Relaxed structures from a DFT study of CH2CC adsorbed on Si-terminated NiSi2(111)

They can include metastable forms and reference structures, such as a clean host or a free molecule. Learned potentials proposed many of the starting structures, and made any amorphous part.

A slab (C3H2Ni36Si72), relaxed in rev-vdW-DF2 with the first 54 atoms held:
113
Lattice="11.5344 0 0 -5.7672 9.9891 0 0 0 27.5" pbc="T T F"
Si 0 2.22 6
Si 3.845 2.22 6
Si 7.69 2.22 6
Si -1.922 5.55 6
Si 1.922 5.55 6
Si 5.767 5.55 6
Si -3.845 8.879 6
Si 0 8.879 6
Si 3.845 8.879 6
Ni 1.922 1.11 6.785
Ni 5.767 1.11 6.785
Ni 9.612 1.11 6.785
Ni 0 4.44 6.785
Ni 3.845 4.44 6.785
Ni 7.69 4.44 6.785
Ni -1.922 7.769 6.785
Ni 1.922 7.769 6.785
Ni 5.767 7.769 6.785
Si 0 0 7.57
Si 3.845 0 7.57
Si 7.69 0 7.57
Si -1.922 3.33 7.57
Si 1.922 3.33 7.57
Si 5.767 3.33 7.57
Si -3.845 6.659 7.57
Si 0 6.659 7.57
Si 3.845 6.659 7.57
Si 1.922 1.11 9.139
Si 5.767 1.11 9.139
Si 9.612 1.11 9.139
Si 0 4.44 9.139
Si 3.845 4.44 9.139
Si 7.69 4.44 9.139
Si -1.922 7.769 9.139
Si 1.922 7.769 9.139
Si 5.767 7.769 9.139
Ni 0 0 9.924
Ni 3.845 0 9.924
Ni 7.69 0 9.924
Ni -1.922 3.33 9.924
Ni 1.922 3.33 9.924
Ni 5.767 3.33 9.924
Ni -3.845 6.659 9.924
Ni 0 6.659 9.924
Ni 3.845 6.659 9.924
Si 0 2.22 10.709
Si 3.845 2.22 10.709
Si 7.69 2.22 10.709
Si -1.922 5.55 10.709
Si 1.922 5.55 10.709
Si 5.767 5.55 10.709
Si -3.845 8.879 10.709
Si 0 8.879 10.709
Si 3.845 8.879 10.709
Si -1.89 3.31 12.28
Si 1.954 3.306 12.279
Si 5.8 3.313 12.272
Si -3.809 6.641 12.279
Si 0.029 6.635 12.277
Si 3.872 6.64 12.28
Si -5.732 9.97 12.279
Si -1.878 9.966 12.267
Si 1.951 9.97 12.268
Ni 3.889 2.19 13.05
Ni 0.033 2.194 13.064
Ni 7.716 2.197 13.055
Ni -1.894 5.53 13.067
Ni 1.953 5.528 13.055
Ni 5.802 5.527 13.064
Ni -3.79 8.865 13.05
Ni 0.044 8.851 13.072
Ni 3.868 8.865 13.052
Si 3.879 4.412 13.832
Si 7.723 4.416 13.849
Si 5.808 7.756 13.78
Si 1.968 1.091 13.855
Si 5.806 1.081 13.859
Si 9.64 1.091 13.855
Si 0.033 4.414 13.856
Si -1.88 7.745 13.867
Si 1.969 7.739 13.874
Si 3.91 2.184 15.431
Si 7.731 2.193 15.437
Si 0.053 2.174 15.454
Si -1.871 5.514 15.47
Si 1.951 5.502 15.452
Si 5.812 5.542 15.479
Si 0.065 8.83 15.455
Si -3.768 8.866 15.451
Si 3.891 8.86 15.455
Ni 5.831 7.792 16.012
Ni 3.882 4.396 16.114
Ni 7.732 4.409 16.141
Ni 1.995 1.094 16.163
Ni 5.827 1.065 16.17
Ni 9.646 1.092 16.161
Ni 0.041 4.393 16.166
Ni -1.855 7.73 16.172
Ni 1.988 7.714 16.186
Si -1.892 3.302 16.885
Si 1.984 3.307 16.887
Si 5.812 3.306 16.889
Si -3.805 6.644 16.941
Si 0.06 6.62 16.916
Si 3.925 6.612 16.935
Si -5.709 9.95 16.897
Si -1.87 9.948 16.887
Si 1.983 9.939 16.889
C 4.742 6.607 18.57
C 5.931 6.568 18.913
C 7.362 6.641 18.894
H 7.876 5.772 19.333
H -3.776 7.569 19.338

A slab (C3H2Ni36Si72), relaxed in rev-vdW-DF2 with the first 54 atoms held:
113
Lattice="11.5344 0 0 -5.7672 9.9891 0 0 0 27.5" pbc="T T F"
Si 0 2.22 6
Si 3.845 2.22 6
Si 7.69 2.22 6
Si -1.922 5.55 6
Si 1.922 5.55 6
Si 5.767 5.55 6
Si -3.845 8.879 6
Si 0 8.879 6
Si 3.845 8.879 6
Ni 1.922 1.11 6.785
Ni 5.767 1.11 6.785
Ni 9.612 1.11 6.785
Ni 0 4.44 6.785
Ni 3.845 4.44 6.785
Ni 7.69 4.44 6.785
Ni -1.922 7.769 6.785
Ni 1.922 7.769 6.785
Ni 5.767 7.769 6.785
Si 0 0 7.57
Si 3.845 0 7.57
Si 7.69 0 7.57
Si -1.922 3.33 7.57
Si 1.922 3.33 7.57
Si 5.767 3.33 7.57
Si -3.845 6.659 7.57
Si 0 6.659 7.57
Si 3.845 6.659 7.57
Si 1.922 1.11 9.139
Si 5.767 1.11 9.139
Si 9.612 1.11 9.139
Si 0 4.44 9.139
Si 3.845 4.44 9.139
Si 7.69 4.44 9.139
Si -1.922 7.769 9.139
Si 1.922 7.769 9.139
Si 5.767 7.769 9.139
Ni 0 0 9.924
Ni 3.845 0 9.924
Ni 7.69 0 9.924
Ni -1.922 3.33 9.924
Ni 1.922 3.33 9.924
Ni 5.767 3.33 9.924
Ni -3.845 6.659 9.924
Ni 0 6.659 9.924
Ni 3.845 6.659 9.924
Si 0 2.22 10.709
Si 3.845 2.22 10.709
Si 7.69 2.22 10.709
Si -1.922 5.55 10.709
Si 1.922 5.55 10.709
Si 5.767 5.55 10.709
Si -3.845 8.879 10.709
Si 0 8.879 10.709
Si 3.845 8.879 10.709
Si -1.886 3.306 12.269
Si 1.962 3.311 12.277
Si 5.802 3.311 12.28
Si -3.813 6.641 12.279
Si 0.034 6.636 12.28
Si 3.881 6.642 12.279
Si -5.736 9.981 12.267
Si -1.891 9.974 12.278
Si 1.953 9.969 12.272
Ni -3.823 8.871 13.049
Ni 3.884 8.872 13.05
Ni 0.04 2.209 13.072
Ni 3.883 2.194 13.067
Ni 7.731 2.194 13.055
Ni -1.887 5.513 13.053
Ni 1.96 5.527 13.055
Ni 5.807 5.532 13.064
Ni 0.036 8.86 13.064
Si -1.894 7.745 13.78
Si 1.966 7.748 13.83
Si 1.962 1.091 13.866
Si 5.809 1.086 13.851
Si 9.655 1.094 13.86
Si 0.041 4.428 13.874
Si 3.887 4.417 13.856
Si 7.728 4.41 13.856
Si 5.798 7.754 13.853
Si 7.749 2.169 15.437
Si 3.901 8.855 15.431
Si 0.066 2.203 15.455
Si 3.907 2.183 15.471
Si -1.871 5.501 15.456
Si 2.007 5.499 15.451
Si 5.838 5.519 15.454
Si 0.042 8.823 15.478
Si -3.815 8.855 15.451
Ni -1.917 7.716 16.011
Ni 5.83 1.062 16.143
Ni 1.999 7.723 16.112
Ni 1.979 1.089 16.171
Ni 9.679 1.084 16.171
Ni 0.073 4.426 16.187
Ni 3.922 4.399 16.166
Ni 7.746 4.378 16.162
Ni 5.803 7.74 16.161
Si -1.853 3.31 16.89
Si 1.984 3.304 16.916
Si 5.832 3.273 16.886
Si -3.784 6.633 16.897
Si 3.89 6.627 16.886
Si 0.058 6.653 16.934
Si -1.873 9.933 16.942
Si 1.977 9.941 16.889
Si -5.701 9.958 16.888
C -0.351 7.369 18.566
C -0.911 8.418 18.911
C -1.692 9.619 18.894
H 4.567 0.509 19.339
H -2.695 9.493 19.336

A slab (C3H2Ni36Si72), relaxed in rev-vdW-DF2 with the first 54 atoms held:
113
Lattice="11.5344 0 0 -5.7672 9.9891 0 0 0 27.5" pbc="T T F"
Si 0 2.22 6
Si 3.845 2.22 6
Si 7.69 2.22 6
Si -1.922 5.55 6
Si 1.922 5.55 6
Si 5.767 5.55 6
Si -3.845 8.879 6
Si 0 8.879 6
Si 3.845 8.879 6
Ni 1.922 1.11 6.785
Ni 5.767 1.11 6.785
Ni 9.612 1.11 6.785
Ni 0 4.44 6.785
Ni 3.845 4.44 6.785
Ni 7.69 4.44 6.785
Ni -1.922 7.769 6.785
Ni 1.922 7.769 6.785
Ni 5.767 7.769 6.785
Si 0 0 7.57
Si 3.845 0 7.57
Si 7.69 0 7.57
Si -1.922 3.33 7.57
Si 1.922 3.33 7.57
Si 5.767 3.33 7.57
Si -3.845 6.659 7.57
Si 0 6.659 7.57
Si 3.845 6.659 7.57
Si 1.922 1.11 9.139
Si 5.767 1.11 9.139
Si 9.612 1.11 9.139
Si 0 4.44 9.139
Si 3.845 4.44 9.139
Si 7.69 4.44 9.139
Si -1.922 7.769 9.139
Si 1.922 7.769 9.139
Si 5.767 7.769 9.139
Ni 0 0 9.924
Ni 3.845 0 9.924
Ni 7.69 0 9.924
Ni -1.922 3.33 9.924
Ni 1.922 3.33 9.924
Ni 5.767 3.33 9.924
Ni -3.845 6.659 9.924
Ni 0 6.659 9.924
Ni 3.845 6.659 9.924
Si 0 2.22 10.709
Si 3.845 2.22 10.709
Si 7.69 2.22 10.709
Si -1.922 5.55 10.709
Si 1.922 5.55 10.709
Si 5.767 5.55 10.709
Si -3.845 8.879 10.709
Si 0 8.879 10.709
Si 3.845 8.879 10.709
Si -1.887 3.315 12.281
Si 1.956 3.315 12.268
Si 5.802 3.31 12.272
Si -3.814 6.644 12.279
Si 0.032 6.646 12.277
Si 3.868 6.633 12.267
Si -5.735 9.968 12.279
Si -1.891 9.971 12.28
Si 1.953 9.968 12.279
Ni 5.79 5.527 13.048
Ni 3.875 8.839 13.049
Ni 0.046 2.208 13.052
Ni 3.881 2.208 13.054
Ni 7.724 2.2 13.064
Ni -1.885 5.534 13.055
Ni 1.947 5.526 13.073
Ni -3.814 8.862 13.065
Ni 0.039 8.863 13.067
Si 5.803 1.093 13.849
Si 9.655 1.081 13.782
Si 7.723 4.425 13.829
Si 1.965 1.094 13.855
Si 0.026 4.415 13.875
Si 3.875 4.42 13.858
Si 1.956 7.745 13.867
Si 5.802 7.74 13.853
Si -1.886 7.753 13.858
Si 3.911 2.199 15.436
Si 5.814 5.513 15.429
Si 3.907 8.82 15.449
Si 0.071 2.188 15.453
Si 7.773 2.185 15.48
Si -1.867 5.548 15.454
Si 1.956 5.519 15.455
Si -3.797 8.857 15.454
Si 0.057 8.854 15.473
Ni 9.711 1.043 16.014
Ni 5.83 1.09 16.14
Ni 7.744 4.431 16.111
Ni 2.002 1.089 16.16
Ni 0.031 4.408 16.187
Ni 3.887 4.413 16.169
Ni 1.969 7.731 16.173
Ni 5.83 7.716 16.16
Ni -1.869 7.757 16.169
Si -1.894 3.282 16.938
Si 1.959 3.303 16.889
Si 5.833 3.304 16.889
Si -3.787 6.619 16.887
Si 0.046 6.628 16.917
Si 3.893 6.636 16.886
Si -5.722 9.959 16.896
Si -1.853 9.979 16.887
Si 2.002 9.965 16.945
C 9.206 2.59 18.573
C 7.922 0.307 18.898
C 8.574 1.583 18.918
H 6.907 0.298 19.323
H 2.756 9.493 19.356

A slab (C3H2Ni36Si72), relaxed in rev-vdW-DF2 with the first 54 atoms held:
113
Lattice="11.5344 0 0 -5.7672 9.9891 0 0 0 27.5" pbc="T T F"
Si 0 2.22 6
Si 3.845 2.22 6
Si 7.69 2.22 6
Si -1.922 5.55 6
Si 1.922 5.55 6
Si 5.767 5.55 6
Si -3.845 8.879 6
Si 0 8.879 6
Si 3.845 8.879 6
Ni 1.922 1.11 6.785
Ni 5.767 1.11 6.785
Ni 9.612 1.11 6.785
Ni 0 4.44 6.785
Ni 3.845 4.44 6.785
Ni 7.69 4.44 6.785
Ni -1.922 7.769 6.785
Ni 1.922 7.769 6.785
Ni 5.767 7.769 6.785
Si 0 0 7.57
Si 3.845 0 7.57
Si 7.69 0 7.57
Si -1.922 3.33 7.57
Si 1.922 3.33 7.57
Si 5.767 3.33 7.57
Si -3.845 6.659 7.57
Si 0 6.659 7.57
Si 3.845 6.659 7.57
Si 1.922 1.11 9.139
Si 5.767 1.11 9.139
Si 9.612 1.11 9.139
Si 0 4.44 9.139
Si 3.845 4.44 9.139
Si 7.69 4.44 9.139
Si -1.922 7.769 9.139
Si 1.922 7.769 9.139
Si 5.767 7.769 9.139
Ni 0 0 9.924
Ni 3.845 0 9.924
Ni 7.69 0 9.924
Ni -1.922 3.33 9.924
Ni 1.922 3.33 9.924
Ni 5.767 3.33 9.924
Ni -3.845 6.659 9.924
Ni 0 6.659 9.924
Ni 3.845 6.659 9.924
Si 0 2.22 10.709
Si 3.845 2.22 10.709
Si 7.69 2.22 10.709
Si -1.922 5.55 10.709
Si 1.922 5.55 10.709
Si 5.767 5.55 10.709
Si -3.845 8.879 10.709
Si 0 8.879 10.709
Si 3.845 8.879 10.709
Si -1.891 3.313 12.283
Si 1.946 3.3 12.27
Si 5.815 3.302 12.277
Si -3.799 6.665 12.279
Si 0.009 6.654 12.262
Si 3.883 6.654 12.27
Si -1.904 9.947 12.279
Si -5.739 9.973 12.279
Si 1.952 9.97 12.283
Ni 3.88 2.155 13.028
Ni 1.914 5.554 13.007
Ni 5.841 5.551 13.028
Ni 0.035 2.202 13.065
Ni 7.732 2.195 13.072
Ni -1.887 5.535 13.082
Ni -3.834 8.873 13.125
Ni 0.03 8.856 13.082
Ni 3.878 8.858 13.065
Si 3.876 4.421 13.616
Si 1.953 1.107 13.922
Si 5.804 1.086 13.862
Si 9.66 1.082 13.875
Si 0.035 4.419 13.874
Si 7.729 4.419 13.862
Si 1.957 7.749 13.874
Si 5.785 7.744 13.922
Si -1.9 7.756 13.892
Si 1.964 5.526 15.348
Si 3.905 2.152 15.417
Si 5.857 5.531 15.417
Si 0.043 2.193 15.465
Si 7.762 2.178 15.47
Si -1.85 5.524 15.474
Si 0.058 8.829 15.474
Si -3.831 8.872 15.53
Si 3.889 8.856 15.465
Ni 3.927 4.393 15.782
Ni 5.837 1.067 16.167
Ni 9.667 1.078 16.177
Ni 0.103 4.416 16.195
Ni 7.761 4.4 16.168
Ni 1.994 7.692 16.195
Ni -1.892 7.752 16.195
Ni 1.98 1.153 16.265
Ni 5.759 7.698 16.265
Si -1.845 3.308 16.911
Si 5.776 3.324 16.873
Si -3.811 6.611 16.934
Si 0.051 6.63 16.932
Si 1.979 9.933 16.911
Si -5.727 9.966 16.946
Si -1.863 9.984 16.934
Si 2.14 3.51 17.056
Si 3.797 6.382 17.056
C 3.606 4.578 17.777
C 4.763 3.911 18.412
C 5.05 3.746 19.711
H 5.954 3.224 20.03
H 4.386 4.129 20.493

A slab (C3H2Ni36Si72), relaxed in rev-vdW-DF2 with the first 54 atoms held:
113
Lattice="11.5344 0 0 -5.7672 9.9891 0 0 0 27.5" pbc="T T F"
Si 0 2.22 6
Si 3.845 2.22 6
Si 7.69 2.22 6
Si -1.922 5.55 6
Si 1.922 5.55 6
Si 5.767 5.55 6
Si -3.845 8.879 6
Si 0 8.879 6
Si 3.845 8.879 6
Ni 1.922 1.11 6.785
Ni 5.767 1.11 6.785
Ni 9.612 1.11 6.785
Ni 0 4.44 6.785
Ni 3.845 4.44 6.785
Ni 7.69 4.44 6.785
Ni -1.922 7.769 6.785
Ni 1.922 7.769 6.785
Ni 5.767 7.769 6.785
Si 0 0 7.57
Si 3.845 0 7.57
Si 7.69 0 7.57
Si -1.922 3.33 7.57
Si 1.922 3.33 7.57
Si 5.767 3.33 7.57
Si -3.845 6.659 7.57
Si 0 6.659 7.57
Si 3.845 6.659 7.57
Si 1.922 1.11 9.139
Si 5.767 1.11 9.139
Si 9.612 1.11 9.139
Si 0 4.44 9.139
Si 3.845 4.44 9.139
Si 7.69 4.44 9.139
Si -1.922 7.769 9.139
Si 1.922 7.769 9.139
Si 5.767 7.769 9.139
Ni 0 0 9.924
Ni 3.845 0 9.924
Ni 7.69 0 9.924
Ni -1.922 3.33 9.924
Ni 1.922 3.33 9.924
Ni 5.767 3.33 9.924
Ni -3.845 6.659 9.924
Ni 0 6.659 9.924
Ni 3.845 6.659 9.924
Si 0 2.22 10.709
Si 3.845 2.22 10.709
Si 7.69 2.22 10.709
Si -1.922 5.55 10.709
Si 1.922 5.55 10.709
Si 5.767 5.55 10.709
Si -3.845 8.879 10.709
Si 0 8.879 10.709
Si 3.845 8.879 10.709
Si -1.894 3.309 12.279
Si 1.955 3.305 12.275
Si 5.792 3.316 12.274
Si 0.03 6.645 12.273
Si 3.87 6.649 12.273
Si -3.813 6.663 12.268
Si -5.728 9.97 12.283
Si -1.89 9.973 12.273
Si 1.953 9.966 12.271
Ni 7.711 2.195 13.04
Ni -1.903 5.546 13.043
Ni 5.804 5.549 13.043
Ni 0.039 2.194 13.069
Ni 3.874 2.199 13.066
Ni 1.952 5.527 13.066
Ni -3.794 8.87 13.098
Ni 0.033 8.855 13.062
Ni 3.877 8.863 13.076
Si 5.795 1.079 13.85
Si 0.018 4.42 13.807
Si 3.89 4.426 13.819
Si 7.715 4.418 13.823
Si 1.962 1.101 13.901
Si 9.643 1.095 13.865
Si -1.874 7.744 13.898
Si 1.956 7.747 13.866
Si 5.812 7.761 13.862
Si 7.671 2.153 15.394
Si -1.898 5.536 15.416
Si 1.974 5.51 15.429
Si 5.826 5.542 15.421
Si 0.064 8.852 15.444
Si 0.049 2.167 15.464
Si 3.921 2.189 15.457
Si 3.904 8.845 15.462
Si -3.748 8.866 15.489
Ni 0.011 4.394 16.053
Ni 3.926 4.426 16.1
Ni 7.712 4.385 16.116
Ni 1.996 1.114 16.232
Ni 5.804 1.058 16.172
Ni 9.633 1.082 16.179
Ni -1.815 7.703 16.238
Ni 1.983 7.718 16.18
Ni 5.859 7.766 16.168
Si 5.813 3.296 16.908
Si 9.526 3.257 16.948
Si -3.773 6.599 16.907
Si 3.936 6.631 16.888
Si -1.864 9.946 16.93
Si 1.963 9.947 16.906
Si -5.714 9.982 16.928
Si 2.039 3.371 16.955
Si 0.117 6.6 17.03
C -0.895 4.192 17.949
C 0.235 4.89 18.123
C 1.532 4.299 18.621
H 2.312 5.038 18.854
H 1.371 3.636 19.482
